Relaxed structures from a DFT study of S at the Σ11 (113)[1-10] symmetric tilt grain boundary in fcc Cu

They can include metastable forms and reference structures, such as a clean host or a free molecule. Learned potentials proposed many of the starting structures, and made any amorphous part.

A periodic cell (Cu175S), relaxed in r2SCAN with the first 24 atoms held:
176
Lattice="5.0567 -8.3857 0 5.0567 8.3857 0 0 0 24.0057" pbc="T T T"
Cu 5.689 -6.271 0
Cu 1.896 -2.078 0
Cu 4.424 -2.078 0
Cu 6.953 -2.078 0
Cu 3.16 2.115 0
Cu 5.689 2.115 0
Cu 8.217 2.115 0
Cu 4.424 6.308 0
Cu 3.16 -3.997 1.195
Cu 5.689 -3.997 1.195
Cu 1.896 0.196 1.195
Cu 4.425 0.196 1.195
Cu 6.953 0.196 1.195
Cu 9.481 0.196 1.195
Cu 3.16 4.389 1.195
Cu 5.689 4.389 1.195
Cu 3.16 -3.997 22.811
Cu 5.689 -3.997 22.811
Cu 1.896 0.196 22.811
Cu 4.425 0.196 22.811
Cu 6.953 0.196 22.811
Cu 9.481 0.196 22.811
Cu 3.16 4.389 22.811
Cu 5.689 4.389 22.811
Cu 4.427 -5.913 2.2
Cu 3.162 -1.72 2.2
Cu 5.69 -1.719 2.202
Cu 8.219 -1.719 2.203
Cu 1.899 2.472 2.203
Cu 4.428 2.472 2.201
Cu 6.956 2.473 2.203
Cu 5.69 6.665 2.202
Cu 4.428 -3.622 3.323
Cu 6.958 -3.62 3.323
Cu 0.636 0.574 3.326
Cu 3.166 0.573 3.325
Cu 5.693 0.573 3.325
Cu 8.222 0.573 3.326
Cu 4.432 4.764 3.323
Cu 6.958 4.765 3.324
Cu 5.698 -5.528 4.371
Cu 1.904 -1.337 4.368
Cu 4.431 -1.337 4.369
Cu 6.961 -1.336 4.371
Cu 3.168 2.857 4.37
Cu 5.694 2.856 4.373
Cu 8.227 2.856 4.374
Cu 4.435 7.049 4.37
Cu 3.172 -3.234 5.468
Cu 5.698 -3.237 5.462
Cu 1.908 0.957 5.468
Cu 4.432 0.958 5.468
Cu 6.963 0.959 5.467
Cu 9.496 0.959 5.469
Cu 3.176 5.15 5.46
Cu 5.702 5.152 5.466
Cu 4.439 -5.143 6.529
Cu 6.967 -5.143 6.531
Cu 0.648 -0.947 6.526
Cu 3.174 -0.948 6.526
Cu 5.7 -0.945 6.52
Cu 8.235 -0.943 6.52
Cu 4.435 3.24 6.528
Cu 6.965 3.246 6.524
Cu 5.702 -7.046 7.634
Cu 4.441 -2.851 7.62
Cu 1.912 -2.845 7.624
Cu 6.971 -2.837 7.594
Cu 3.176 1.337 7.634
Cu 5.706 1.339 7.622
Cu 8.229 1.343 7.622
Cu 4.441 5.533 7.619
Cu 3.17 -4.763 8.672
Cu 5.684 -4.768 8.662
Cu 1.913 -0.567 8.677
Cu 4.444 -0.58 8.672
Cu 6.969 -0.571 8.673
Cu 9.495 -0.579 8.673
Cu 3.197 3.615 8.662
Cu 5.709 3.62 8.669
Cu 4.424 -6.684 9.796
Cu 3.173 -2.476 9.8
Cu 5.684 -2.45 9.793
Cu 8.257 -2.456 9.793
Cu 1.913 1.716 9.816
Cu 4.457 1.695 9.796
Cu 6.969 1.716 9.795
Cu 5.71 5.906 9.8
S 6.957 -4.293 10.729
Cu 4.407 -4.403 10.82
Cu 0.653 -0.207 10.81
Cu 3.172 -0.207 10.81
Cu 5.706 -0.2 10.814
Cu 8.233 -0.201 10.814
Cu 4.479 3.978 10.817
Cu 6.971 3.988 10.812
Cu 5.672 -6.385 12.035
Cu 1.922 -2.133 12.011
Cu 4.427 -2.1 12.025
Cu 6.977 -2.054 12.028
Cu 3.223 1.997 12.034
Cu 5.72 2.066 12.01
Cu 8.232 2.069 12.009
Cu 4.472 6.275 12.02
Cu 6.978 -4.416 13.108
Cu 4.424 -4.406 13.218
Cu 0.669 -0.213 13.215
Cu 3.178 -0.213 13.216
Cu 5.713 -0.206 13.209
Cu 8.251 -0.206 13.209
Cu 4.473 3.978 13.213
Cu 6.977 3.983 13.209
Cu 4.446 -6.679 14.221
Cu 3.179 -2.484 14.223
Cu 5.715 -2.493 14.203
Cu 8.237 -2.494 14.201
Cu 1.92 1.716 14.209
Cu 4.454 1.706 14.221
Cu 6.979 1.706 14.218
Cu 5.713 5.902 14.22
Cu 3.177 -4.775 15.348
Cu 5.721 -4.77 15.305
Cu 1.918 -0.579 15.346
Cu 4.449 -0.583 15.34
Cu 6.975 -0.585 15.34
Cu 9.501 -0.582 15.341
Cu 3.174 3.616 15.303
Cu 5.715 3.611 15.346
Cu 5.709 -7.053 16.383
Cu 1.914 -2.862 16.389
Cu 4.447 -2.864 16.381
Cu 6.971 -2.862 16.382
Cu 3.178 1.334 16.382
Cu 5.707 1.33 16.385
Cu 8.237 1.33 16.385
Cu 4.438 5.523 16.38
Cu 4.446 -5.152 17.472
Cu 6.968 -5.149 17.469
Cu 0.646 -0.961 17.484
Cu 3.177 -0.961 17.484
Cu 5.704 -0.963 17.482
Cu 8.233 -0.962 17.482
Cu 4.433 3.235 17.471
Cu 6.968 3.23 17.489
Cu 3.173 -3.247 18.538
Cu 5.7 -3.245 18.538
Cu 1.907 0.949 18.537
Cu 4.435 0.948 18.537
Cu 6.964 0.946 18.536
Cu 9.493 0.948 18.537
Cu 3.171 5.141 18.539
Cu 5.698 5.139 18.537
Cu 5.697 -5.536 19.631
Cu 1.905 -1.344 19.636
Cu 4.433 -1.345 19.636
Cu 6.962 -1.345 19.637
Cu 3.168 2.85 19.632
Cu 5.693 2.848 19.634
Cu 8.228 2.848 19.634
Cu 4.434 7.041 19.637
Cu 4.429 -3.626 20.682
Cu 6.957 -3.626 20.68
Cu 0.636 0.568 20.681
Cu 3.165 0.567 20.681
Cu 5.694 0.567 20.681
Cu 8.221 0.567 20.681
Cu 4.429 4.76 20.682
Cu 6.958 4.76 20.681
Cu 4.427 -5.915 21.804
Cu 3.163 -1.722 21.805
Cu 5.692 -1.723 21.804
Cu 8.22 -1.722 21.804
Cu 1.897 2.471 21.802
Cu 4.425 2.471 21.805
Cu 6.954 2.472 21.8
Cu 5.692 6.664 21.805

A periodic cell (Cu175S), relaxed in r2SCAN with the first 24 atoms held:
176
Lattice="5.0567 -8.3857 0 5.0567 8.3857 0 0 0 24.0057" pbc="T T T"
Cu 5.689 -6.271 0
Cu 1.896 -2.078 0
Cu 4.424 -2.078 0
Cu 6.953 -2.078 0
Cu 3.16 2.115 0
Cu 5.689 2.115 0
Cu 8.217 2.115 0
Cu 4.424 6.308 0
Cu 3.16 -3.997 1.195
Cu 5.689 -3.997 1.195
Cu 1.896 0.196 1.195
Cu 4.425 0.196 1.195
Cu 6.953 0.196 1.195
Cu 9.481 0.196 1.195
Cu 3.16 4.389 1.195
Cu 5.689 4.389 1.195
Cu 3.16 -3.997 22.811
Cu 5.689 -3.997 22.811
Cu 1.896 0.196 22.811
Cu 4.425 0.196 22.811
Cu 6.953 0.196 22.811
Cu 9.481 0.196 22.811
Cu 3.16 4.389 22.811
Cu 5.689 4.389 22.811
Cu 4.428 -5.914 2.201
Cu 3.163 -1.722 2.2
Cu 5.692 -1.721 2.202
Cu 8.221 -1.722 2.2
Cu 1.899 2.471 2.201
Cu 4.428 2.471 2.199
Cu 6.956 2.471 2.198
Cu 5.692 6.664 2.203
Cu 4.429 -3.622 3.324
Cu 6.958 -3.623 3.325
Cu 0.637 0.568 3.323
Cu 3.167 0.569 3.323
Cu 5.694 0.57 3.324
Cu 8.222 0.569 3.323
Cu 4.428 4.762 3.323
Cu 6.958 4.762 3.322
Cu 5.698 -5.533 4.367
Cu 1.906 -1.341 4.369
Cu 4.433 -1.34 4.368
Cu 6.963 -1.341 4.369
Cu 3.171 2.851 4.366
Cu 5.698 2.851 4.367
Cu 8.225 2.851 4.366
Cu 4.433 7.045 4.37
Cu 3.171 -3.242 5.465
Cu 5.701 -3.241 5.468
Cu 1.907 0.952 5.464
Cu 4.437 0.952 5.468
Cu 6.965 0.953 5.469
Cu 9.494 0.953 5.464
Cu 3.174 5.145 5.466
Cu 5.701 5.145 5.464
Cu 4.44 -5.148 6.519
Cu 6.972 -5.148 6.518
Cu 0.648 -0.956 6.523
Cu 3.174 -0.956 6.522
Cu 5.703 -0.955 6.52
Cu 8.234 -0.954 6.523
Cu 4.443 3.239 6.521
Cu 6.969 3.239 6.522
Cu 5.707 -7.052 7.618
Cu 1.915 -2.857 7.62
Cu 4.443 -2.853 7.617
Cu 6.975 -2.852 7.617
Cu 3.18 1.333 7.614
Cu 5.706 1.34 7.625
Cu 8.233 1.336 7.616
Cu 4.445 5.531 7.62
Cu 3.18 -4.77 8.665
Cu 5.713 -4.76 8.656
Cu 1.919 -0.58 8.672
Cu 4.448 -0.576 8.666
Cu 6.969 -0.573 8.666
Cu 9.497 -0.577 8.672
Cu 3.186 3.614 8.662
Cu 5.71 3.618 8.668
Cu 4.434 -6.683 9.763
Cu 3.184 -2.482 9.79
Cu 5.712 -2.474 9.791
Cu 8.24 -2.482 9.791
Cu 1.931 1.7 9.761
Cu 4.444 1.711 9.793
Cu 6.974 1.714 9.796
Cu 5.713 5.899 9.79
Cu 4.42 -4.371 10.788
Cu 7.007 -4.377 10.786
Cu 0.652 -0.235 10.794
Cu 3.189 -0.218 10.803
Cu 5.708 -0.205 10.805
Cu 8.227 -0.213 10.803
Cu 4.455 3.988 10.805
Cu 6.969 3.992 10.807
S 5.696 -6.102 12.019
Cu 1.924 -2.121 12.004
Cu 4.453 -2.117 12.003
Cu 6.975 -2.119 12.002
Cu 3.224 2.057 12.002
Cu 5.715 2.072 12.003
Cu 8.202 2.059 12.002
Cu 4.45 6.262 12.004
Cu 4.413 -4.369 13.219
Cu 7.003 -4.374 13.216
Cu 0.661 -0.237 13.213
Cu 3.199 -0.216 13.203
Cu 5.718 -0.204 13.2
Cu 8.236 -0.216 13.204
Cu 4.451 3.989 13.199
Cu 6.964 3.993 13.201
Cu 4.437 -6.683 14.245
Cu 3.183 -2.482 14.217
Cu 5.712 -2.472 14.215
Cu 8.24 -2.482 14.217
Cu 1.935 1.702 14.244
Cu 4.449 1.713 14.211
Cu 6.978 1.714 14.212
Cu 5.71 5.9 14.218
Cu 3.178 -4.77 15.344
Cu 1.924 -0.578 15.335
Cu 4.452 -0.572 15.34
Cu 6.973 -0.573 15.34
Cu 9.502 -0.577 15.336
Cu 3.185 3.616 15.342
Cu 5.709 3.619 15.339
Cu 5.71 -4.758 15.351
Cu 5.71 -7.051 16.388
Cu 1.914 -2.855 16.387
Cu 4.442 -2.852 16.388
Cu 6.974 -2.851 16.389
Cu 3.183 1.337 16.391
Cu 5.709 1.341 16.381
Cu 8.236 1.336 16.39
Cu 4.445 5.531 16.388
Cu 4.44 -5.147 17.487
Cu 6.971 -5.147 17.488
Cu 0.649 -0.955 17.485
Cu 3.177 -0.954 17.484
Cu 5.706 -0.954 17.486
Cu 8.235 -0.954 17.485
Cu 4.442 3.24 17.485
Cu 6.968 3.24 17.486
Cu 3.173 -3.241 18.54
Cu 5.702 -3.239 18.538
Cu 1.909 0.954 18.543
Cu 4.438 0.953 18.537
Cu 6.966 0.953 18.536
Cu 9.495 0.953 18.541
Cu 3.174 5.145 18.54
Cu 5.702 5.146 18.543
Cu 5.697 -5.533 19.639
Cu 1.907 -1.341 19.637
Cu 4.433 -1.341 19.639
Cu 6.963 -1.34 19.639
Cu 3.171 2.851 19.64
Cu 5.698 2.851 19.639
Cu 8.225 2.852 19.64
Cu 4.432 7.045 19.638
Cu 4.431 -3.623 20.681
Cu 6.958 -3.623 20.681
Cu 0.637 0.568 20.682
Cu 3.167 0.57 20.684
Cu 5.695 0.571 20.681
Cu 8.221 0.571 20.683
Cu 4.43 4.762 20.683
Cu 6.959 4.762 20.682
Cu 4.427 -5.913 21.805
Cu 3.162 -1.722 21.806
Cu 5.691 -1.722 21.806
Cu 8.22 -1.721 21.806
Cu 1.898 2.472 21.804
Cu 4.427 2.472 21.807
Cu 6.956 2.472 21.806
Cu 5.691 6.664 21.803

A periodic cell (Cu175S), relaxed in r2SCAN with the first 24 atoms held:
176
Lattice="5.0567 -8.3857 0 5.0567 8.3857 0 0 0 24.0057" pbc="T T T"
Cu 5.689 -6.271 0
Cu 1.896 -2.078 0
Cu 4.424 -2.078 0
Cu 6.953 -2.078 0
Cu 3.16 2.115 0
Cu 5.689 2.115 0
Cu 8.217 2.115 0
Cu 4.424 6.308 0
Cu 3.16 -3.997 1.195
Cu 5.689 -3.997 1.195
Cu 1.896 0.196 1.195
Cu 4.425 0.196 1.195
Cu 6.953 0.196 1.195
Cu 9.481 0.196 1.195
Cu 3.16 4.389 1.195
Cu 5.689 4.389 1.195
Cu 3.16 -3.997 22.811
Cu 5.689 -3.997 22.811
Cu 1.896 0.196 22.811
Cu 4.425 0.196 22.811
Cu 6.953 0.196 22.811
Cu 9.481 0.196 22.811
Cu 3.16 4.389 22.811
Cu 5.689 4.389 22.811
Cu 4.426 -5.913 2.197
Cu 3.163 -1.72 2.2
Cu 5.691 -1.72 2.2
Cu 8.22 -1.721 2.2
Cu 1.899 2.474 2.199
Cu 4.429 2.472 2.198
Cu 6.955 2.473 2.201
Cu 5.691 6.666 2.201
Cu 4.429 -3.62 3.322
Cu 6.958 -3.621 3.325
Cu 0.638 0.575 3.323
Cu 3.164 0.574 3.323
Cu 5.695 0.573 3.322
Cu 8.221 0.573 3.323
Cu 4.431 4.766 3.322
Cu 6.958 4.764 3.323
Cu 5.696 -5.53 4.365
Cu 1.906 -1.338 4.367
Cu 4.431 -1.337 4.366
Cu 6.961 -1.337 4.362
Cu 3.172 2.857 4.363
Cu 5.697 2.857 4.368
Cu 8.228 2.857 4.369
Cu 4.435 7.05 4.367
Cu 3.173 -3.237 5.465
Cu 5.701 -3.235 5.462
Cu 1.907 0.957 5.465
Cu 4.44 0.95 5.456
Cu 6.963 0.959 5.47
Cu 9.485 0.954 5.458
Cu 5.701 5.149 5.465
Cu 3.174 5.153 5.462
Cu 4.441 -5.145 6.524
Cu 6.969 -5.139 6.516
Cu 3.174 -0.953 6.524
Cu 5.707 -0.956 6.519
Cu 8.224 -0.952 6.519
Cu 0.643 -0.95 6.524
Cu 4.44 3.24 6.522
Cu 6.968 3.242 6.523
Cu 5.689 -7.046 7.594
Cu 1.913 -2.863 7.62
Cu 4.438 -2.853 7.618
Cu 6.969 -2.852 7.626
Cu 3.189 1.337 7.591
Cu 5.701 1.338 7.623
Cu 8.23 1.342 7.626
Cu 4.444 5.536 7.617
Cu 1.91 -0.592 8.648
Cu 3.177 -4.764 8.675
Cu 5.692 -4.742 8.659
Cu 4.453 -0.588 8.662
Cu 6.966 -0.574 8.67
Cu 9.481 -0.58 8.662
Cu 3.194 3.642 8.655
Cu 5.707 3.618 8.674
Cu 4.414 -6.664 9.795
Cu 3.174 -2.474 9.792
Cu 5.707 -2.48 9.802
Cu 8.236 -2.479 9.802
Cu 4.465 1.72 9.791
Cu 6.968 1.716 9.801
Cu 5.712 5.91 9.792
S 1.903 1.661 10.078
Cu 4.42 -4.371 10.82
Cu 6.973 -4.379 10.814
Cu 0.609 -0.238 10.822
Cu 3.201 -0.238 10.818
Cu 5.708 -0.206 10.809
Cu 8.221 -0.203 10.809
Cu 4.468 4.006 10.816
Cu 6.973 3.99 10.812
Cu 1.919 -2.129 12.013
Cu 4.443 -2.113 12.014
Cu 6.974 -2.128 12.009
Cu 5.717 2.069 12.009
Cu 8.231 2.073 12.012
Cu 4.45 6.267 12.015
Cu 5.67 -6.292 12.072
Cu 3.219 2.09 12.066
Cu 4.443 -4.386 13.209
Cu 6.974 -4.39 13.217
Cu 0.662 -0.211 13.223
Cu 3.188 -0.209 13.222
Cu 5.72 -0.203 13.201
Cu 8.247 -0.201 13.2
Cu 4.449 3.996 13.206
Cu 6.974 3.992 13.206
Cu 4.446 -6.671 14.222
Cu 3.182 -2.482 14.221
Cu 5.709 -2.474 14.218
Cu 8.241 -2.473 14.218
Cu 1.922 1.713 14.236
Cu 4.452 1.713 14.22
Cu 6.976 1.717 14.216
Cu 5.711 5.904 14.222
Cu 3.179 -4.768 15.342
Cu 5.707 -4.766 15.343
Cu 1.919 -0.579 15.348
Cu 4.452 -0.574 15.344
Cu 6.976 -0.57 15.337
Cu 9.499 -0.574 15.345
Cu 3.183 3.621 15.343
Cu 5.709 3.618 15.34
Cu 5.706 -7.051 16.393
Cu 1.913 -2.858 16.39
Cu 4.44 -2.857 16.387
Cu 6.971 -2.855 16.381
Cu 3.179 1.336 16.393
Cu 5.706 1.337 16.385
Cu 8.236 1.337 16.385
Cu 4.444 5.53 16.388
Cu 4.438 -5.149 17.484
Cu 6.967 -5.148 17.484
Cu 0.645 -0.957 17.487
Cu 3.177 -0.957 17.487
Cu 5.706 -0.957 17.485
Cu 8.229 -0.957 17.485
Cu 4.44 3.238 17.485
Cu 6.967 3.236 17.485
Cu 3.172 -3.243 18.541
Cu 5.701 -3.241 18.538
Cu 1.907 0.951 18.542
Cu 4.437 0.952 18.543
Cu 6.964 0.952 18.537
Cu 9.49 0.951 18.541
Cu 3.171 5.145 18.538
Cu 5.7 5.144 18.543
Cu 5.696 -5.535 19.637
Cu 1.904 -1.343 19.638
Cu 4.434 -1.341 19.639
Cu 6.96 -1.342 19.642
Cu 3.169 2.851 19.638
Cu 5.697 2.852 19.639
Cu 8.226 2.851 19.638
Cu 4.431 7.044 19.64
Cu 4.43 -3.623 20.681
Cu 6.957 -3.624 20.681
Cu 0.635 0.569 20.683
Cu 3.165 0.569 20.683
Cu 5.694 0.571 20.683
Cu 8.22 0.57 20.682
Cu 4.428 4.763 20.683
Cu 6.958 4.761 20.684
Cu 4.426 -5.914 21.805
Cu 3.161 -1.721 21.805
Cu 5.689 -1.721 21.807
Cu 8.219 -1.722 21.807
Cu 1.898 2.472 21.805
Cu 4.427 2.471 21.806
Cu 6.955 2.471 21.804
Cu 5.691 6.665 21.804

A periodic cell (Cu175S), relaxed in r2SCAN with the first 24 atoms held:
176
Lattice="5.0567 -8.3857 0 5.0567 8.3857 0 0 0 24.0057" pbc="T T T"
Cu 5.689 -6.271 0
Cu 1.896 -2.078 0
Cu 4.424 -2.078 0
Cu 6.953 -2.078 0
Cu 3.16 2.115 0
Cu 5.689 2.115 0
Cu 8.217 2.115 0
Cu 4.424 6.308 0
Cu 3.16 -3.997 1.195
Cu 5.689 -3.997 1.195
Cu 1.896 0.196 1.195
Cu 4.425 0.196 1.195
Cu 6.953 0.196 1.195
Cu 9.481 0.196 1.195
Cu 3.16 4.389 1.195
Cu 5.689 4.389 1.195
Cu 3.16 -3.997 22.811
Cu 5.689 -3.997 22.811
Cu 1.896 0.196 22.811
Cu 4.425 0.196 22.811
Cu 6.953 0.196 22.811
Cu 9.481 0.196 22.811
Cu 3.16 4.389 22.811
Cu 5.689 4.389 22.811
Cu 4.427 -5.911 2.203
Cu 3.163 -1.719 2.2
Cu 5.691 -1.719 2.2
Cu 8.22 -1.719 2.202
Cu 1.899 2.474 2.2
Cu 4.427 2.474 2.199
Cu 6.955 2.474 2.201
Cu 5.692 6.667 2.2
Cu 4.43 -3.616 3.324
Cu 6.957 -3.618 3.321
Cu 0.639 0.576 3.323
Cu 3.166 0.573 3.322
Cu 5.692 0.575 3.322
Cu 8.221 0.576 3.321
Cu 4.434 4.768 3.319
Cu 6.96 4.769 3.322
Cu 5.693 -5.528 4.366
Cu 1.906 -1.333 4.369
Cu 4.433 -1.334 4.368
Cu 6.96 -1.331 4.366
Cu 3.168 2.856 4.367
Cu 5.697 2.854 4.364
Cu 8.224 2.862 4.369
Cu 4.436 7.057 4.365
Cu 3.173 5.164 5.445
Cu 3.171 -3.23 5.467
Cu 5.7 -3.233 5.468
Cu 1.902 0.956 5.471
Cu 4.435 0.953 5.47
Cu 6.965 0.956 5.465
Cu 9.485 0.96 5.465
Cu 5.701 5.152 5.466
Cu 4.431 -5.141 6.527
Cu 6.944 -5.145 6.501
Cu 0.641 -0.952 6.526
Cu 3.173 -0.95 6.529
Cu 5.701 -0.955 6.526
Cu 8.228 -0.948 6.529
Cu 4.456 3.238 6.497
Cu 6.966 3.242 6.523
Cu 5.679 -7.058 7.624
Cu 1.911 -2.852 7.629
Cu 4.434 -2.849 7.63
Cu 6.952 -2.831 7.622
Cu 3.171 1.325 7.62
Cu 5.718 1.32 7.621
Cu 8.227 1.34 7.628
Cu 4.452 5.552 7.619
Cu 3.172 -4.765 8.679
Cu 5.667 -4.766 8.68
Cu 1.909 -0.569 8.678
Cu 4.433 -0.569 8.678
Cu 6.966 -0.577 8.684
Cu 9.49 -0.575 8.684
S 3.169 3.611 8.656
Cu 5.734 3.617 8.676
Cu 4.434 -6.669 9.806
Cu 3.175 -2.478 9.807
Cu 5.685 -2.46 9.815
Cu 8.232 -2.441 9.83
Cu 1.889 1.69 9.829
Cu 4.455 1.687 9.824
Cu 6.966 1.714 9.805
Cu 5.721 5.918 9.813
Cu 4.433 -4.396 10.819
Cu 6.948 -4.388 10.835
Cu 0.638 -0.205 10.823
Cu 3.169 -0.21 10.82
Cu 5.698 -0.203 10.824
Cu 8.223 -0.19 10.823
Cu 4.446 3.992 10.828
Cu 6.965 3.987 10.816
Cu 5.709 -6.315 12.017
Cu 1.92 -2.125 12.018
Cu 4.441 -2.123 12.02
Cu 6.971 -2.121 12.013
Cu 3.179 2.063 12.029
Cu 5.708 2.069 12.015
Cu 8.237 2.069 12.016
Cu 4.447 6.261 12.011
Cu 4.448 -4.398 13.21
Cu 6.983 -4.399 13.208
Cu 0.657 -0.208 13.211
Cu 3.187 -0.208 13.213
Cu 5.718 -0.209 13.211
Cu 8.245 -0.204 13.21
Cu 4.449 3.986 13.203
Cu 6.983 3.987 13.207
Cu 4.45 -6.673 14.216
Cu 3.182 -2.483 14.222
Cu 5.712 -2.484 14.218
Cu 8.24 -2.477 14.219
Cu 1.918 1.708 14.223
Cu 4.45 1.709 14.221
Cu 6.974 1.714 14.214
Cu 5.71 5.902 14.216
Cu 3.181 -4.772 15.342
Cu 5.71 -4.772 15.337
Cu 1.916 -0.579 15.342
Cu 4.445 -0.58 15.341
Cu 6.974 -0.578 15.341
Cu 9.503 -0.577 15.341
Cu 3.182 3.614 15.336
Cu 5.708 3.616 15.335
Cu 5.705 -7.054 16.388
Cu 1.912 -2.86 16.387
Cu 4.442 -2.861 16.386
Cu 6.97 -2.86 16.384
Cu 3.178 1.333 16.388
Cu 5.706 1.333 16.387
Cu 8.233 1.333 16.38
Cu 4.441 5.527 16.385
Cu 4.439 -5.153 17.481
Cu 6.966 -5.152 17.482
Cu 0.646 -0.96 17.485
Cu 3.175 -0.959 17.485
Cu 5.703 -0.96 17.483
Cu 8.232 -0.96 17.484
Cu 4.439 3.235 17.482
Cu 6.965 3.234 17.481
Cu 3.171 -3.245 18.54
Cu 5.7 -3.245 18.538
Cu 1.906 0.949 18.54
Cu 4.436 0.949 18.54
Cu 6.964 0.949 18.538
Cu 9.49 0.949 18.538
Cu 3.171 5.141 18.538
Cu 5.699 5.141 18.54
Cu 5.696 -5.537 19.637
Cu 1.905 -1.344 19.638
Cu 4.433 -1.344 19.637
Cu 6.961 -1.344 19.637
Cu 3.167 2.85 19.637
Cu 5.695 2.85 19.638
Cu 8.224 2.851 19.634
Cu 4.432 7.041 19.638
Cu 4.43 -3.625 20.682
Cu 6.957 -3.624 20.682
Cu 0.635 0.568 20.681
Cu 3.165 0.567 20.682
Cu 5.694 0.569 20.682
Cu 8.221 0.568 20.682
Cu 4.428 4.76 20.682
Cu 6.957 4.76 20.683
Cu 4.425 -5.914 21.805
Cu 3.163 -1.723 21.805
Cu 5.691 -1.721 21.805
Cu 8.219 -1.722 21.805
Cu 1.898 2.47 21.805
Cu 4.426 2.47 21.806
Cu 6.955 2.471 21.805
Cu 5.691 6.664 21.805
